Relaxed structures: I4/mcm Ta5Si3(110) on R-3m RbErO2(10-14)

3 cells of Ta5Si3(110) on 4 of RbErO2(10-14), with [1-1-3] along [4-40-1]; the film is strained by −0.5% and −2.5% in the plane and +1.0% along its normal. The learned potential PET-MAD placed the film on the substrate, for up to three pairs of terminations. DFT then relaxed up to 6 Å on each side of the interface, with the rest of the substrate held and the rest of the film rigid, and the same atoms of each slab alone.

The interface (32 Er, 64 O, 32 Rb, 36 Si and 60 Ta atoms), relaxed in r2SCAN+rVV10:
224
Lattice="6.8495 7.5799 0 -6.8495 7.5799 0 0 0 48" pbc="T T F"
Rb -1.705 4.24 6.98
Rb 1.72 4.24 6.98
Rb -1.705 11.82 6.98
Rb 1.72 11.82 6.98
O -3.428 6.588 7.284
O -0.004 6.588 7.284
O 3.421 6.588 7.284
O -0.004 14.168 7.284
Er -5.139 7.983 7.555
Er -1.714 7.983 7.555
Er 1.711 7.983 7.555
Er 5.135 7.983 7.555
O -0.002 1.973 7.663
O -3.427 9.553 7.663
O -0.002 9.553 7.663
O 3.422 9.553 7.663
O -5.138 8.156 9.737
O -1.713 8.156 9.737
O 1.711 8.156 9.737
O 5.136 8.156 9.737
Er -0.001 2.123 9.945
Rb -3.422 5.798 9.944
Rb 0.003 5.798 9.944
Rb 3.427 5.798 9.944
Er -3.426 9.703 9.945
Er -0.001 9.703 9.945
Er 3.424 9.703 9.945
Rb 0.003 13.377 9.944
O -1.714 3.577 10.231
O 1.711 3.577 10.231
O -1.714 11.157 10.231
O 1.711 11.157 10.231
O 0 2.153 12.292
O -3.425 9.733 12.292
O 0 9.733 12.292
O 3.425 9.733 12.292
Er -1.712 3.633 12.546
Er 1.712 3.633 12.546
Rb -5.137 7.423 12.546
Rb -1.712 7.423 12.546
Rb 1.712 7.423 12.546
Rb 5.137 7.423 12.546
Er -1.712 11.213 12.546
Er 1.712 11.213 12.546
O -3.425 5.113 12.8
O 0 5.113 12.8
O 3.425 5.113 12.8
O 0 12.693 12.8
O -1.712 3.7 14.823
O 1.712 3.7 14.823
O -1.712 11.28 14.823
O 1.712 11.28 14.823
Rb 0 1.39 15.076
Er -3.425 5.18 15.076
Er 0 5.18 15.076
Er 3.425 5.18 15.076
Rb -3.425 8.97 15.076
Rb 0 8.97 15.076
Rb 3.425 8.97 15.076
Er 0 12.76 15.076
O -5.137 6.66 15.33
O -1.712 6.66 15.33
O 1.712 6.66 15.33
O 5.137 6.66 15.33
O -3.425 5.248 17.353
O 0 5.248 17.353
O 3.425 5.248 17.353
O 0 12.828 17.353
Rb -1.712 2.938 17.607
Rb 1.712 2.938 17.607
Er -5.137 6.728 17.607
Er -1.712 6.728 17.607
Er 1.712 6.728 17.607
Er 5.137 6.728 17.607
Rb -1.712 10.518 17.607
Rb 1.712 10.518 17.607
O 0 0.628 17.86
O -3.425 8.208 17.86
O 0 8.208 17.86
O 3.425 8.208 17.86
O -5.137 6.795 19.883
O -1.712 6.795 19.883
O 1.712 6.795 19.883
O 5.137 6.795 19.883
Er 0 0.695 20.137
Rb -3.425 4.485 20.137
Rb 0 4.485 20.137
Rb 3.425 4.485 20.137
Er -3.425 8.275 20.137
Er 0 8.275 20.137
Er 3.425 8.275 20.137
Rb 0 12.065 20.137
O -1.712 2.175 20.391
O 1.712 2.175 20.391
O -1.712 9.755 20.391
O 1.712 9.755 20.391
O 0.001 0.777 22.417
O -3.485 8.368 22.402
O 0.001 8.395 22.397
O 3.488 8.368 22.401
Er -1.697 2.254 22.623
Er 1.7 2.253 22.624
Er -1.752 9.833 22.643
Er 1.754 9.833 22.642
Rb -5.084 5.993 22.713
Rb 5.087 5.993 22.713
Rb -1.691 6.088 22.839
Rb 1.694 6.087 22.837
O 0.002 11.317 22.931
O -3.292 3.73 23.059
O 0.002 3.67 23.137
O 3.296 3.729 23.059
O -1.841 9.849 24.775
O 1.847 9.848 24.775
Rb 0.001 14.992 25.122
Rb 0.003 7.873 25.219
Er 0.003 11.079 25.172
Rb -3.565 7.589 25.307
Rb 3.568 7.593 25.306
Er 0.003 3.952 25.436
Er -3.42 11.233 25.43
Er 3.427 11.232 25.43
O -1.63 2.316 25.577
O 1.637 2.316 25.577
O -1.681 5.539 25.669
O 1.691 5.538 25.668
O -1.642 12.485 25.783
O 1.65 12.485 25.783
Ta -1.46 6.289 27.622
Ta 1.472 6.288 27.621
Ta -1.442 1.911 27.709
Ta 1.453 1.911 27.709
Ta -1.416 12.215 27.803
Ta 1.427 12.215 27.803
Si 0.006 9.886 27.884
Si 0.006 4.143 28.148
Si 0.006 14.623 28.057
Ta -2.464 9.408 28.697
Ta 2.476 9.41 28.697
Ta -2.496 4.25 28.923
Ta 2.509 4.249 28.922
Ta -4.379 7.006 28.881
Ta 4.392 7.006 28.882
Ta 0.006 8.209 30.083
Si -2.22 6.875 30.206
Si 2.233 6.875 30.206
Si -4.569 9.407 30.239
Si 4.582 9.408 30.239
Ta 0.006 5.619 30.316
Ta 0.006 10.719 30.324
Si -2.23 12.022 30.312
Si 2.243 12.02 30.312
Ta 0.006 0.594 30.382
Ta 0.007 3.094 30.436
Ta 0.007 13.266 30.355
Ta -4.374 6.928 31.735
Ta 4.388 6.929 31.735
Ta -2.446 9.452 31.677
Ta 2.459 9.45 31.678
Ta -2.444 4.382 31.76
Ta 2.458 4.381 31.76
Si 0.007 9.373 32.578
Si 0.007 4.429 32.673
Si 0.007 14.489 32.671
Ta -1.404 1.857 32.808
Ta 1.417 1.858 32.808
Ta -1.395 6.927 32.765
Ta 1.408 6.927 32.766
Ta -1.394 11.957 32.802
Ta 1.407 11.957 32.803
Si -3.418 5.654 33.839
Si 3.432 5.656 33.834
Si -3.417 8.182 33.834
Si 3.432 8.181 33.839
Si -3.418 10.707 33.839
Si 3.432 10.709 33.834
Ta -1.391 4.39 34.878
Ta 1.404 4.391 34.878
Ta -5.445 6.918 34.878
Ta 5.459 6.917 34.878
Ta -1.391 9.444 34.878
Ta 1.404 9.444 34.878
Si 0.006 1.862 35.043
Si 0.006 6.916 35.043
Si 0.006 11.969 35.043
Ta -2.444 6.919 35.921
Ta 2.454 6.917 35.918
Ta -4.395 9.444 35.918
Ta 4.405 9.446 35.921
Ta -2.444 11.972 35.921
Ta 2.454 11.97 35.918
Ta 0.005 0.608 37.383
Ta 0.005 3.117 37.384
Si -2.259 4.388 37.372
Si 2.268 4.389 37.372
Ta 0.005 5.662 37.383
Si -4.582 6.916 37.372
Si 4.591 6.914 37.372
Ta 0.005 8.17 37.384
Si -2.259 9.441 37.372
Si 2.268 9.443 37.372
Ta 0.005 10.715 37.383
Ta 0.005 13.223 37.384
Ta -2.437 6.916 38.809
Ta 2.446 6.915 38.811
Ta -4.403 9.442 38.811
Ta 4.413 9.442 38.809
Ta -2.437 11.969 38.809
Ta 2.446 11.968 38.811
Si 0.007 1.862 39.823
Ta -1.415 4.388 39.837
Ta 1.424 4.387 39.836
Ta -5.425 6.913 39.836
Si 0.007 6.915 39.823
Ta 5.435 6.914 39.837
Ta -1.415 9.441 39.837
Ta 1.424 9.44 39.836
Si 0.007 11.968 39.823
Si -3.418 5.652 40.948
Si 3.431 5.651 40.943
Si -3.418 8.178 40.943
Si 3.431 8.179 40.948
Si -3.418 10.706 40.948
Si 3.431 10.705 40.943

The strained slab of I4/mcm Ta5Si3(110) alone (36 Si and 60 Ta atoms), relaxed in r2SCAN+rVV10:
96
Lattice="6.8495 7.5799 0 -6.8495 7.5799 0 0 0 26.88" pbc="T T F"
Si 0.011 4.426 6.895
Si 0.011 9.479 6.895
Si 0.011 14.533 6.895
Ta -1.378 1.899 6.953
Ta 1.399 1.898 6.952
Ta -1.378 6.952 6.952
Ta 1.399 6.951 6.953
Ta -1.379 12.005 6.952
Ta 1.4 12.004 6.952
Ta -2.483 4.424 7.871
Ta 2.505 4.423 7.872
Ta -4.345 6.95 7.872
Ta 4.367 6.951 7.872
Ta -2.483 9.478 7.871
Ta 2.505 9.477 7.872
Ta 0.011 0.629 9.332
Ta 0.01 3.171 9.332
Ta 0.011 5.682 9.332
Si -2.251 6.953 9.343
Si 2.273 6.953 9.344
Ta 0.01 8.224 9.332
Si -4.577 9.48 9.344
Si 4.598 9.479 9.343
Ta 0.011 10.735 9.332
Si -2.251 12.007 9.344
Si 2.273 12.006 9.343
Ta 0.011 13.277 9.332
Ta -2.433 4.428 10.777
Ta 2.455 4.427 10.777
Ta -4.394 6.954 10.777
Ta 4.417 6.954 10.778
Ta -2.433 9.481 10.778
Ta 2.455 9.48 10.777
Si 0.011 4.427 11.672
Si 0.011 9.48 11.672
Si 0.011 14.533 11.672
Ta -1.394 1.9 11.837
Ta 1.416 1.901 11.838
Ta -1.394 6.953 11.837
Ta 1.416 6.954 11.838
Ta -1.394 12.006 11.838
Ta 1.416 12.007 11.838
Si -3.414 5.691 12.877
Si 3.436 5.692 12.873
Si -3.413 8.219 12.873
Si 3.436 8.217 12.877
Si -3.414 10.744 12.877
Si 3.436 10.745 12.873
Ta -1.387 4.427 13.916
Ta 1.408 4.428 13.916
Ta -5.441 6.954 13.916
Ta 5.463 6.953 13.916
Ta -1.387 9.48 13.916
Ta 1.408 9.481 13.916
Si 0.01 1.899 14.082
Si 0.01 6.952 14.082
Si 0.01 12.005 14.082
Ta -2.44 6.955 14.959
Ta 2.458 6.953 14.956
Ta -4.391 9.48 14.956
Ta 4.409 9.482 14.959
Ta -2.44 12.009 14.959
Ta 2.459 12.007 14.956
Ta 0.009 0.645 16.421
Ta 0.009 3.153 16.422
Si -2.255 4.424 16.41
Si 2.272 4.426 16.41
Ta 0.009 5.698 16.421
Si -4.577 6.952 16.41
Si 4.595 6.951 16.41
Ta 0.009 8.206 16.422
Si -2.255 9.477 16.41
Si 2.272 9.479 16.41
Ta 0.009 10.751 16.421
Ta 0.009 13.259 16.422
Ta -2.433 6.952 17.847
Ta 2.451 6.952 17.849
Ta -4.399 9.478 17.849
Ta 4.417 9.479 17.847
Ta -2.432 12.005 17.847
Ta 2.451 12.005 17.849
Si 0.011 1.898 18.861
Ta -1.411 4.424 18.875
Ta 1.429 4.423 18.874
Ta -5.421 6.95 18.874
Si 0.011 6.952 18.861
Ta 5.439 6.951 18.875
Ta -1.411 9.477 18.875
Ta 1.428 9.476 18.874
Si 0.011 12.005 18.861
Si -3.414 5.689 19.986
Si 3.435 5.688 19.981
Si -3.414 8.214 19.981
Si 3.435 8.216 19.986
Si -3.414 10.742 19.986
Si 3.435 10.741 19.981

The interface (32 Er, 64 O, 32 Rb, 36 Si and 60 Ta atoms), relaxed in r2SCAN+rVV10:
224
Lattice="6.8495 7.5799 0 -6.8495 7.5799 0 0 0 48" pbc="T T F"
Rb -1.705 4.24 7.056
Rb 1.72 4.24 7.056
Rb -1.705 11.82 7.056
Rb 1.72 11.82 7.056
O -3.428 6.588 7.36
O -0.004 6.588 7.36
O 3.421 6.588 7.36
O -0.004 14.168 7.36
Er -5.139 7.983 7.63
Er -1.714 7.983 7.63
Er 1.711 7.983 7.63
Er 5.135 7.983 7.63
O -0.002 1.973 7.739
O -3.427 9.553 7.739
O -0.002 9.553 7.739
O 3.422 9.553 7.739
O -5.138 8.156 9.813
O -1.713 8.156 9.813
O 1.711 8.156 9.813
O 5.136 8.156 9.813
Er -0.001 2.123 10.021
Rb -3.422 5.798 10.02
Rb 0.003 5.798 10.02
Rb 3.427 5.798 10.02
Er -3.426 9.703 10.021
Er -0.001 9.703 10.021
Er 3.424 9.703 10.021
Rb 0.003 13.377 10.02
O -1.714 3.577 10.307
O 1.711 3.577 10.307
O -1.714 11.157 10.307
O 1.711 11.157 10.307
O 0 2.153 12.368
O -3.425 9.733 12.368
O 0 9.733 12.368
O 3.425 9.733 12.368
Er -1.712 3.633 12.622
Er 1.712 3.633 12.622
Rb -5.137 7.423 12.622
Rb -1.712 7.423 12.622
Rb 1.712 7.423 12.622
Rb 5.137 7.423 12.622
Er -1.712 11.213 12.622
Er 1.712 11.213 12.622
O -3.425 5.113 12.875
O 0 5.113 12.875
O 3.425 5.113 12.875
O 0 12.693 12.875
O -1.712 3.7 14.898
O 1.712 3.7 14.898
O -1.712 11.28 14.898
O 1.712 11.28 14.898
Rb 0 1.39 15.152
Er -3.425 5.18 15.152
Er 0 5.18 15.152
Er 3.425 5.18 15.152
Rb -3.425 8.97 15.152
Rb 0 8.97 15.152
Rb 3.425 8.97 15.152
Er 0 12.76 15.152
O -5.137 6.66 15.406
O -1.712 6.66 15.406
O 1.712 6.66 15.406
O 5.137 6.66 15.406
O -3.425 5.248 17.428
O 0 5.248 17.428
O 3.425 5.248 17.428
O 0 12.828 17.428
Rb -1.712 2.938 17.682
Rb 1.712 2.938 17.682
Er -5.137 6.728 17.682
Er -1.712 6.728 17.682
Er 1.712 6.728 17.682
Er 5.137 6.728 17.682
Rb -1.712 10.518 17.682
Rb 1.712 10.518 17.682
O 0 0.628 17.936
O -3.425 8.208 17.936
O 0 8.208 17.936
O 3.425 8.208 17.936
O -5.137 6.795 19.959
O -1.712 6.795 19.959
O 1.712 6.795 19.959
O 5.137 6.795 19.959
Er 0 0.695 20.213
Rb -3.425 4.485 20.213
Rb 0 4.485 20.213
Rb 3.425 4.485 20.213
Er -3.425 8.275 20.213
Er 0 8.275 20.213
Er 3.425 8.275 20.213
Rb 0 12.065 20.213
O -1.712 2.175 20.466
O 1.712 2.175 20.466
O -1.712 9.755 20.466
O 1.712 9.755 20.466
O 0.046 0.771 22.527
O -3.424 8.302 22.459
O -0.045 8.351 22.526
O 3.425 8.388 22.503
Er 1.706 2.2 22.641
Er -1.704 9.78 22.641
O -3.424 3.806 22.742
Rb 1.76 6.087 22.722
Rb 5.091 6.086 22.722
Er -1.786 2.333 22.775
Er 1.787 9.913 22.775
Rb -5.103 6.054 22.932
Rb -1.744 6.055 22.933
O 0.088 3.682 23.033
O -0.086 11.262 23.032
O -3.423 10.945 23.461
O -1.815 2.554 24.96
O 1.818 10.134 24.96
O 1.744 5.265 25.168
O -1.74 12.847 25.169
Er 0.023 3.916 25.262
Er -0.017 11.5 25.261
Rb -0.122 0.171 25.366
Rb 0.125 7.75 25.366
Er 3.426 4.053 25.604
Rb 3.428 7.652 25.572
Er 3.424 11.156 26.02
O 1.42 2.485 26.119
Rb -3.428 7.714 26.093
O -1.404 10.065 26.121
O -1.535 5.207 26.154
O 1.55 12.786 26.151
Ta 0.898 2.531 28.048
Ta -0.874 10.111 28.047
Ta -0.925 5.197 28.057
Ta 0.947 12.775 28.058
Ta 0.798 7.639 28.365
Ta 6.082 7.639 28.363
Si 3.44 7.605 28.877
Si -3.413 10.178 28.935
Si -3.413 5.144 28.984
Ta -2.003 2.577 29.207
Ta 2.012 5.106 29.247
Ta 2.03 10.157 29.207
Ta -1.985 12.686 29.246
Ta -4.84 7.666 29.337
Ta -1.983 7.666 29.336
Si -0.002 3.854 30.212
Si 0.028 11.433 30.213
Si 0.023 1.366 30.324
Si -0.009 6.346 30.325
Si 0.003 8.946 30.323
Si 0.035 13.925 30.324
Ta 2.041 7.637 31.25
Ta 2.047 2.621 31.253
Ta -2.024 5.097 31.271
Ta 4.836 7.637 31.25
Ta -2.021 10.201 31.252
Ta 2.05 12.676 31.271
Si 3.438 10.15 31.441
Si 3.438 5.143 31.451
Si -3.411 7.646 31.503
Ta -0.959 2.611 32.346
Ta 0.981 5.095 32.349
Ta 0.985 10.188 32.346
Ta -0.955 12.676 32.349
Ta -5.855 7.646 32.381
Ta -0.968 7.65 32.381
Si 1.174 2.585 33.802
Ta -3.41 3.851 33.803
Ta 3.436 3.862 33.803
Si -1.147 5.127 33.803
Ta -3.413 6.389 33.803
Ta 3.44 6.378 33.803
Si 1.174 7.638 33.802
Si 5.703 7.654 33.803
Ta -3.41 8.904 33.803
Ta 3.436 8.916 33.803
Si -1.147 10.18 33.803
Si 1.174 12.691 33.802
Ta -0.963 2.588 35.261
Ta 0.988 5.122 35.259
Ta -5.861 7.648 35.259
Ta -0.963 7.641 35.261
Ta 0.988 10.175 35.259
Ta -0.962 12.695 35.261
Si 3.438 5.12 36.145
Si -3.411 7.646 36.145
Si 3.438 10.173 36.145
Ta 2.032 2.593 36.298
Ta -2.003 5.116 36.301
Ta 2.032 7.647 36.298
Ta 4.847 7.643 36.301
Ta -2.003 10.169 36.301
Ta 2.032 12.7 36.298
Si 0.014 1.328 37.375
Si 0.014 3.855 37.373
Si 0.014 6.381 37.375
Si 0.014 8.908 37.373
Si 0.014 11.434 37.375
Si 0.014 13.961 37.373
Ta -2.025 2.59 38.324
Ta 2.052 5.119 38.323
Ta -4.797 7.645 38.323
Ta -2.025 7.644 38.324
Ta 2.052 10.172 38.323
Ta -2.025 12.697 38.324
Si -3.412 5.115 38.5
Si 3.438 7.642 38.5
Si -3.412 10.168 38.5
Ta 1.002 2.593 39.511
Ta -0.978 5.117 39.507
Ta 1.002 7.646 39.511
Ta 5.872 7.643 39.507
Ta -0.978 10.17 39.507
Ta 1.002 12.699 39.511
Ta -3.411 3.862 40.749
Ta 3.437 3.858 40.737
Ta -3.413 6.385 40.737
Ta 3.438 6.389 40.749
Ta -3.411 8.915 40.749
Ta 3.437 8.912 40.737
Si -1.154 2.596 40.898
Si 1.181 5.128 40.893
Si -1.154 7.65 40.898
Si -5.668 7.654 40.893
Si 1.181 10.181 40.893
Si -1.154 12.703 40.898

The strained slab of I4/mcm Ta5Si3(110) alone (36 Si and 60 Ta atoms), relaxed in r2SCAN+rVV10:
96
Lattice="6.8495 7.5799 0 -6.8495 7.5799 0 0 0 25.92" pbc="T T F"
Ta 0.797 2.613 6.651
Ta -0.764 5.138 6.65
Ta 0.797 7.666 6.651
Ta 6.085 7.665 6.65
Ta -0.764 10.192 6.65
Ta 0.798 12.719 6.651
Si -3.408 5.14 7.193
Si 3.441 7.666 7.194
Si -3.408 10.193 7.194
Ta -1.967 2.614 7.633
Ta 1.999 5.14 7.635
Ta -4.851 7.667 7.634
Ta -1.967 7.667 7.633
Ta 1.999 10.194 7.634
Ta -1.967 12.72 7.633
Si 0.015 1.349 8.701
Si 0.017 3.875 8.701
Si 0.015 6.402 8.701
Si 0.016 8.928 8.701
Si 0.015 11.456 8.701
Si 0.017 13.982 8.701
Ta 2.054 2.611 9.608
Ta -2.022 5.138 9.607
Ta 2.054 7.665 9.608
Ta 4.827 7.664 9.607
Ta -2.023 10.191 9.607
Ta 2.055 12.718 9.608
Si 3.441 5.138 9.835
Si -3.408 7.665 9.835
Si 3.441 10.191 9.835
Ta -0.964 2.613 10.735
Ta 0.996 5.138 10.734
Ta -5.853 7.665 10.734
Ta -0.964 7.666 10.735
Ta 0.996 10.191 10.734
Ta -0.964 12.72 10.735
Si 1.177 2.604 12.172
Ta -3.407 3.87 12.172
Ta 3.439 3.881 12.173
Si -1.144 5.146 12.173
Ta -3.41 6.408 12.173
Ta 3.442 6.397 12.172
Si 1.177 7.657 12.172
Si 5.706 7.673 12.173
Ta -3.407 8.923 12.172
Ta 3.439 8.935 12.173
Si -1.144 10.199 12.173
Si 1.177 12.71 12.172
Ta -0.96 2.607 13.631
Ta 0.991 5.14 13.629
Ta -5.858 7.667 13.629
Ta -0.96 7.66 13.631
Ta 0.991 10.194 13.629
Ta -0.96 12.714 13.631
Si 3.441 5.139 14.515
Si -3.408 7.665 14.515
Si 3.441 10.192 14.515
Ta 2.035 2.612 14.668
Ta -2 5.135 14.671
Ta 2.035 7.666 14.668
Ta 4.85 7.661 14.671
Ta -2 10.188 14.671
Ta 2.035 12.719 14.668
Si 0.017 1.347 15.745
Si 0.017 3.874 15.743
Si 0.017 6.4 15.745
Si 0.017 8.927 15.743
Si 0.017 11.453 15.745
Si 0.017 13.98 15.743
Ta -2.022 2.609 16.694
Ta 2.055 5.138 16.693
Ta -4.794 7.664 16.693
Ta -2.022 7.663 16.694
Ta 2.055 10.191 16.693
Ta -2.022 12.716 16.694
Si -3.409 5.134 16.87
Si 3.44 7.661 16.87
Si -3.409 10.187 16.87
Ta 1.005 2.612 17.881
Ta -0.975 5.136 17.877
Ta 1.005 7.665 17.881
Ta 5.874 7.662 17.877
Ta -0.975 10.189 17.877
Ta 1.005 12.718 17.881
Ta -3.408 3.881 19.119
Ta 3.439 3.877 19.107
Ta -3.41 6.404 19.107
Ta 3.441 6.408 19.119
Ta -3.408 8.934 19.119
Ta 3.439 8.931 19.107
Si -1.151 2.615 19.268
Si 1.184 5.147 19.263
Si -5.666 7.673 19.263
Si -1.151 7.669 19.268
Si 1.184 10.2 19.263
Si -1.151 12.722 19.268

The interface (32 Er, 64 O, 32 Rb, 36 Si and 60 Ta atoms), relaxed in r2SCAN+rVV10:
224
Lattice="6.8495 7.5799 0 -6.8495 7.5799 0 0 0 48" pbc="T T F"
Rb -1.705 4.24 6.995
Rb 1.72 4.24 6.995
Rb -1.705 11.82 6.995
Rb 1.72 11.82 6.995
O -3.428 6.588 7.299
O -0.004 6.588 7.299
O 3.421 6.588 7.299
O -0.004 14.168 7.299
Er -5.139 7.983 7.569
Er -1.714 7.983 7.569
Er 1.711 7.983 7.569
Er 5.135 7.983 7.569
O -0.002 1.973 7.677
O -3.427 9.553 7.677
O -0.002 9.553 7.677
O 3.422 9.553 7.677
O -5.138 8.156 9.752
O -1.713 8.156 9.752
O 1.711 8.156 9.752
O 5.136 8.156 9.752
Er -0.001 2.123 9.96
Rb -3.422 5.798 9.959
Rb 0.003 5.798 9.959
Rb 3.427 5.798 9.959
Er -3.426 9.703 9.96
Er -0.001 9.703 9.96
Er 3.424 9.703 9.96
Rb 0.003 13.377 9.959
O -1.714 3.577 10.246
O 1.711 3.577 10.246
O -1.714 11.157 10.246
O 1.711 11.157 10.246
O 0 2.153 12.307
O -3.425 9.733 12.307
O 0 9.733 12.307
O 3.425 9.733 12.307
Er -1.712 3.633 12.561
Er 1.712 3.633 12.561
Rb -5.137 7.423 12.561
Rb -1.712 7.423 12.561
Rb 1.712 7.423 12.561
Rb 5.137 7.423 12.561
Er -1.712 11.213 12.561
Er 1.712 11.213 12.561
O -3.425 5.113 12.814
O 0 5.113 12.814
O 3.425 5.113 12.814
O 0 12.693 12.814
O -1.712 3.7 14.837
O 1.712 3.7 14.837
O -1.712 11.28 14.837
O 1.712 11.28 14.837
Rb 0 1.39 15.091
Er -3.425 5.18 15.091
Er 0 5.18 15.091
Er 3.425 5.18 15.091
Rb -3.425 8.97 15.091
Rb 0 8.97 15.091
Rb 3.425 8.97 15.091
Er 0 12.76 15.091
O -5.137 6.66 15.345
O -1.712 6.66 15.345
O 1.712 6.66 15.345
O 5.137 6.66 15.345
O -3.425 5.248 17.367
O 0 5.248 17.367
O 3.425 5.248 17.367
O 0 12.828 17.367
Rb -1.712 2.938 17.621
Rb 1.712 2.938 17.621
Er -5.137 6.728 17.621
Er -1.712 6.728 17.621
Er 1.712 6.728 17.621
Er 5.137 6.728 17.621
Rb -1.712 10.518 17.621
Rb 1.712 10.518 17.621
O 0 0.628 17.875
O -3.425 8.208 17.875
O 0 8.208 17.875
O 3.425 8.208 17.875
O -5.137 6.795 19.898
O -1.712 6.795 19.898
O 1.712 6.795 19.898
O 5.137 6.795 19.898
Er 0 0.695 20.151
Rb -3.425 4.485 20.151
Rb 0 4.485 20.151
Rb 3.425 4.485 20.151
Er -3.425 8.275 20.151
Er 0 8.275 20.151
Er 3.425 8.275 20.151
Rb 0 12.065 20.151
O -1.712 2.175 20.405
O 1.712 2.175 20.405
O -1.712 9.755 20.405
O 1.712 9.755 20.405
O -0.001 0.765 22.421
O -3.413 8.349 22.421
O -0.001 8.349 22.422
O 3.435 8.346 22.422
Er -1.705 2.21 22.665
Er 1.72 2.236 22.69
Rb -1.704 6.035 22.684
Rb 5.145 6.039 22.67
Er -1.705 9.812 22.654
Er 1.716 9.818 22.691
Rb -5.135 6.108 22.792
Rb 1.718 6.107 22.791
O 0.014 3.731 22.996
O -3.432 11.315 22.967
O 0.024 11.317 22.973
O 3.428 11.312 22.994
O -1.7 2.277 24.918
O 1.725 2.347 24.864
O -1.699 9.88 24.898
O 1.72 9.929 24.866
Er -3.335 3.707 25.188
Er -0.064 3.704 25.191
O -1.698 5.135 25.228
Er -3.337 11.299 25.188
Er -0.065 11.3 25.197
O -1.701 12.727 25.192
Rb 3.543 7.585 25.413
Rb -3.303 7.651 25.358
Rb -0.092 7.656 25.393
Rb 6.759 7.58 25.455
O 1.718 5.135 25.965
O 1.754 12.725 25.962
Si 1.778 5.207 27.671
Si 1.744 12.788 27.669
Si 1.866 2.578 27.882
Si 1.675 10.161 27.88
Si -5.021 7.733 28.03
Si 1.713 7.732 28.029
Ta -0.248 1.413 29.02
Si -1.652 3.917 28.976
Ta -3.048 6.421 29.019
Ta -0.26 6.424 29.026
Si 5.198 6.473 28.977
Si -1.651 8.959 29.018
Ta 3.792 8.992 29.015
Ta -3.052 11.496 28.973
Ta -0.254 11.494 28.984
Ta 0.809 3.924 29.888
Ta 2.736 11.504 29.886
Ta 2.771 6.415 29.952
Ta 0.775 13.995 29.955
Ta -4.08 8.982 30.06
Ta 0.778 8.983 30.06
Ta -1.651 2.659 31.436
Si 2.914 3.936 31.42
Ta -1.651 5.171 31.438
Si -3.937 6.431 31.439
Si 0.637 6.43 31.441
Ta 5.199 7.703 31.446
Si 0.635 11.516 31.424
Ta -1.651 12.774 31.44
Si 0.62 1.385 31.453
Ta -1.651 7.707 31.462
Si 2.929 8.965 31.451
Ta -1.651 10.238 31.456
Ta 0.804 3.917 32.893
Ta 2.751 6.446 32.898
Ta -4.102 8.977 32.912
Ta 0.802 8.976 32.913
Ta 2.747 11.498 32.893
Ta 0.798 14.025 32.899
Si -1.651 3.92 33.784
Si 5.199 6.447 33.784
Si -1.651 8.973 33.784
Ta -0.252 1.393 33.949
Ta -3.047 6.444 33.948
Ta -0.252 6.446 33.949
Ta 3.802 8.971 33.948
Ta -3.047 11.498 33.948
Ta -0.252 11.5 33.949
Si 1.776 2.656 34.993
Si 1.776 5.185 34.989
Si -5.073 7.711 34.989
Si 1.776 7.71 34.993
Si 1.776 10.238 34.989
Si 1.776 12.763 34.993
Ta -3.047 3.919 36.032
Ta -0.252 3.92 36.032
Ta 3.803 6.446 36.032
Ta -3.047 8.972 36.032
Ta -0.252 8.973 36.032
Ta -0.252 14.027 36.032
Si -1.651 6.446 36.199
Si 5.198 8.973 36.199
Si -1.651 11.499 36.199
Ta 0.8 1.392 37.087
Ta 2.746 3.921 37.091
Ta -4.103 6.448 37.091
Ta 0.8 6.445 37.087
Ta 2.746 8.975 37.091
Ta 0.8 11.498 37.087
Ta -1.651 2.645 38.544
Si 0.601 3.917 38.517
Ta -1.651 5.19 38.545
Si 2.943 6.446 38.516
Ta -1.651 7.698 38.544
Ta 5.199 7.717 38.545
Si -3.906 8.972 38.516
Si 0.601 8.971 38.517
Ta -1.651 10.243 38.545
Si 2.943 11.499 38.516
Ta -1.652 12.751 38.544
Si 0.601 14.024 38.517
Ta 0.815 1.387 39.969
Ta 2.732 3.912 39.967
Ta -4.117 6.439 39.967
Ta 0.815 6.44 39.969
Ta 2.732 8.966 39.967
Ta 0.815 11.494 39.969
Ta -3.04 3.91 40.908
Ta -0.26 3.916 40.909
Ta 3.809 6.437 40.908
Ta -3.04 8.964 40.908
Ta -0.26 8.969 40.909
Ta -0.26 14.022 40.909
Si -1.65 6.444 40.977
Si 5.199 8.971 40.977
Si -1.65 11.498 40.977
